Relaxed structures: Fm-3m K2Te(111) on P63/mmc Al5C3N(0001)

1 cell of K2Te(111) on 3 of Al5C3N(0001), with [1-10] along [1-100]; the film is strained by +0.1% and +0.1% in the plane and +0.0% along its normal. The learned potential PET-MAD placed the film on the substrate, for up to three pairs of terminations. DFT then relaxed up to 6 Å on each side of the interface, with the rest of the substrate held and the rest of the film rigid, and the same atoms of each slab alone.

The interface (30 Al, 18 C, 8 K, 6 N and 4 Te atoms), relaxed in r2SCAN+rVV10:
66
Lattice="0 5.7543 0 -4.9834 -2.8772 0 0 0 50.4" pbc="T T F"
N -3.32 -0.003 6.501
N -4.981 2.874 6.501
N -1.659 2.874 6.501
Al -4.982 0.956 6.641
Al -1.66 0.956 6.641
Al -3.321 3.833 6.641
Al -3.321 -0.004 8.532
Al -4.982 2.873 8.532
Al -1.66 2.873 8.532
C -4.981 0.955 8.852
C -1.659 0.955 8.852
C -3.32 3.832 8.852
Al -3.322 -1.918 10.763
Al -1.661 0.959 10.763
Al 0 3.836 10.763
C -3.322 0 11.754
C 0 0 11.754
C -1.661 2.877 11.754
Al -1.661 -0.959 12.745
Al -3.322 1.918 12.745
Al 0 1.918 12.745
C -1.661 -0.959 14.661
C -3.322 1.918 14.661
C 0 1.918 14.661
Al -3.322 0 14.952
Al 0 0 14.952
Al -1.661 2.877 14.952
Al -1.661 -0.959 16.943
N -3.322 0 16.943
N 0 0 16.943
Al -3.322 1.918 16.943
Al 0 1.918 16.943
N -1.661 2.877 16.943
Al -3.322 0 18.933
Al 0 0 18.933
Al -1.661 2.877 18.933
C -1.661 -0.959 19.225
C -3.322 1.918 19.225
C 0 1.918 19.225
Al -4.97 -0.959 21.14
Al -1.67 -0.947 21.139
Al -3.326 1.907 21.14
C -4.983 -2.875 22.125
C -1.661 2.877 22.112
C -3.321 0.001 22.156
Al -1.624 1.006 23.135
Al -3.299 3.782 23.134
Al -0.057 3.848 23.127
Al -3.327 0.002 25.066
C -1.661 0.968 25.071
C -3.314 3.831 25.069
C -0.008 3.839 25.057
Al -4.983 -2.875 25.285
Al -1.655 2.88 25.494
K -3.187 0.034 27.986
Te -1.539 2.907 28.793
K -4.855 2.909 29.927
K -1.529 2.91 32.271
Te -4.851 2.91 33.444
K -3.19 0.033 34.617
K -4.851 2.91 36.964
Te -3.19 0.033 38.137
K -1.529 2.91 39.31
K -3.18 0.042 41.644
Te -1.528 2.911 42.854
K -4.851 2.912 43.961

The strained slab of Fm-3m K2Te(111) alone (8 K and 4 Te atoms), relaxed in r2SCAN+rVV10:
12
Lattice="0 5.7543 0 -4.9834 -2.8772 0 0 0 30.24" pbc="T T F"
K -3.188 0.042 6.963
Te -1.521 2.918 8.053
K -4.848 2.915 9.256
K -1.521 2.913 11.588
Te -4.843 2.914 12.761
K -3.182 0.036 13.934
K -4.843 2.914 16.28
Te -3.182 0.036 17.453
K -1.521 2.913 18.627
K -3.172 0.046 20.96
Te -1.52 2.915 22.17
K -4.843 2.916 23.277

The interface (30 Al, 18 C, 8 K, 6 N and 4 Te atoms), relaxed in r2SCAN+rVV10:
66
Lattice="0 5.7543 0 -4.9834 -2.8772 0 0 0 51.2" pbc="T T F"
Al -3.323 -0.001 6.672
Al -1.662 2.876 6.672
Al -0.001 5.753 6.672
C -3.323 1.917 6.915
C -0.001 1.917 6.915
C -1.662 4.794 6.915
Al -4.98 -0.961 8.857
Al -3.319 1.916 8.857
Al -1.658 4.793 8.857
C -3.321 -0.002 9.863
C -4.983 2.875 9.863
C -1.66 2.875 9.863
Al -1.661 0.958 10.848
Al -3.322 3.835 10.848
Al 0 3.835 10.848
C -3.322 -1.918 12.762
C -1.661 0.959 12.762
C 0 3.836 12.762
Al -3.322 0 13.054
Al 0 0 13.054
Al -1.661 2.877 13.054
Al -3.322 -1.918 15.044
N -3.322 0 15.044
N 0 0 15.044
Al -1.661 0.959 15.044
N -1.661 2.877 15.044
Al 0 3.836 15.044
Al -3.322 0 17.034
Al 0 0 17.034
Al -1.661 2.877 17.034
C -3.322 -1.918 17.326
C -1.661 0.959 17.326
C 0 3.836 17.326
Al -3.322 -1.918 19.242
Al -1.661 0.959 19.242
Al 0 3.836 19.242
C -3.322 0 20.233
C 0 0 20.233
C -1.661 2.877 20.233
Al -1.658 -0.956 21.227
Al -3.321 1.916 21.229
Al -0.005 1.917 21.229
C -1.657 -0.954 23.141
C -3.321 1.913 23.146
C -0.009 1.917 23.146
Al -3.322 -0.011 23.452
Al -4.98 2.874 23.457
Al -1.668 2.89 23.455
Al -3.314 1.895 25.33
Al -0.017 1.926 25.324
Al -1.654 -0.944 25.377
N -3.332 -0.017 25.468
N -4.964 2.881 25.491
N -1.673 2.889 25.484
K -3.618 3.575 28.351
Te -1.955 0.685 29.342
K -0.297 3.564 30.521
K -1.964 0.679 32.857
Te -0.302 3.557 34.031
K -3.625 3.557 35.204
K -0.302 3.557 37.55
Te -3.625 3.557 38.723
K -1.964 0.679 39.896
K -3.615 3.566 42.23
Te -1.963 0.68 43.44
K -0.302 3.559 44.547
